Relaxed surfaces of Gd2Hf2O7 (Fd-3m)

Miller indices refer to the conventional cell with roughly a = 10.5 Å. A slab's termination, or an adsorbate's site, needn't be the most stable one. Unless it was free, the lattice is the bulk crystal's, which may come from another functional.

A (211) slab (20 Gd, 20 Hf and 70 O atoms), relaxed in r2SCAN with the first 40 atoms held:
110
Lattice="7.4501 0 0 0 18.2489 0 0 0 26.1333" pbc="T T F"
O 4.015 5.559 11.083
O 7.16 5.559 11.083
O 4.015 10.122 11.083
O 7.16 10.122 11.083
O 1.863 11.642 11.657
O 1.863 16.204 11.657
Hf 1.863 0 11.991
Gd 5.588 0 11.991
O 5.588 2.281 11.991
Gd 1.863 9.124 11.991
Hf 5.588 9.124 11.991
O 5.588 15.968 11.991
O 1.863 2.044 12.326
O 1.863 6.607 12.326
O 4.015 8.127 12.899
O 7.16 8.127 12.899
O 4.015 12.69 12.899
O 7.16 12.69 12.899
Hf 0 6.083 13.067
Hf 3.725 6.083 13.067
Gd 0 15.207 13.067
Gd 3.725 15.207 13.067
O 0.29 4.039 13.234
O 3.435 4.039 13.234
O 0.29 17.725 13.234
O 3.435 17.725 13.234
O 5.588 5.559 13.807
O 5.588 10.122 13.807
Hf 1.863 3.041 14.142
Gd 5.588 3.041 14.142
O 1.863 9.885 14.142
Gd 1.863 12.166 14.142
Hf 5.588 12.166 14.142
O 1.863 14.447 14.142
O 5.588 0.524 14.477
O 5.588 14.21 14.477
O 0.29 2.044 15.05
O 3.435 2.044 15.05
O 0.29 6.607 15.05
O 3.435 6.607 15.05
Hf 5.587 2.791 7.74
O 5.588 9.601 7.691
O 4.2 1.575 7.861
O 6.975 1.576 7.863
Gd 5.588 11.726 7.91
O 1.862 0.045 8.095
O 3.922 6.589 8.611
O 7.254 6.589 8.611
O 0.038 11.286 8.781
O 3.688 11.286 8.781
O 0.303 16.062 8.897
O 3.422 16.062 8.897
Hf 0.083 18.064 8.862
Hf 3.641 18.064 8.861
Gd 3.87 9.02 9.012
Gd 7.305 9.019 9.012
O 5.587 3.784 9.392
O 5.588 17.616 9.475
Hf 5.588 6.076 9.623
O 1.862 13.101 9.593
O 1.863 8.393 9.829
Gd 1.863 6.094 9.886
O 5.588 12.804 9.924
Hf 1.862 15.067 9.928
O 1.863 3.846 9.994
Gd 5.587 15.183 9.955
O 5.588 8.022 10.227
O 0.3 0.552 10.677
O 3.425 0.552 10.677
Hf 0.183 12.247 10.658
Hf 3.542 12.247 10.658
O 0.102 14.36 10.918
O 3.623 14.36 10.918
Gd 0.077 3.204 11.078
Gd 3.648 3.204 11.078
Hf 3.742 18.245 15.24
Hf 7.433 18.245 15.24
Gd 0.085 8.978 15.312
Gd 3.64 8.978 15.312
O 3.848 11.838 15.441
O 7.327 11.839 15.441
O 4.05 16.243 15.44
O 7.125 16.243 15.44
O 1.863 4.153 15.834
O 1.862 17.681 15.797
Gd 5.588 5.985 16.192
Gd 1.862 15.398 16.195
O 5.588 3.686 16.268
Hf 5.588 15.082 16.337
O 5.588 8.22 16.428
Hf 1.863 6.221 16.518
O 1.863 8.196 16.497
O 3.887 14.14 17.046
O 7.289 14.14 17.045
Gd 0.224 3.252 17.178
Gd 3.501 3.252 17.179
O 4.173 0.633 17.267
O 7.002 0.633 17.267
O 3.794 10.061 17.423
O 7.382 10.062 17.422
Hf 3.74 12.1 17.403
Hf 7.435 12.101 17.402
O 0.145 5.497 17.476
O 3.579 5.497 17.477
O 1.863 12.287 17.98
O 5.588 16.429 17.976
Gd 5.588 9.423 18.256
O 5.588 11.867 18.322
Hf 5.588 18.237 18.315
O 1.862 2.687 18.368
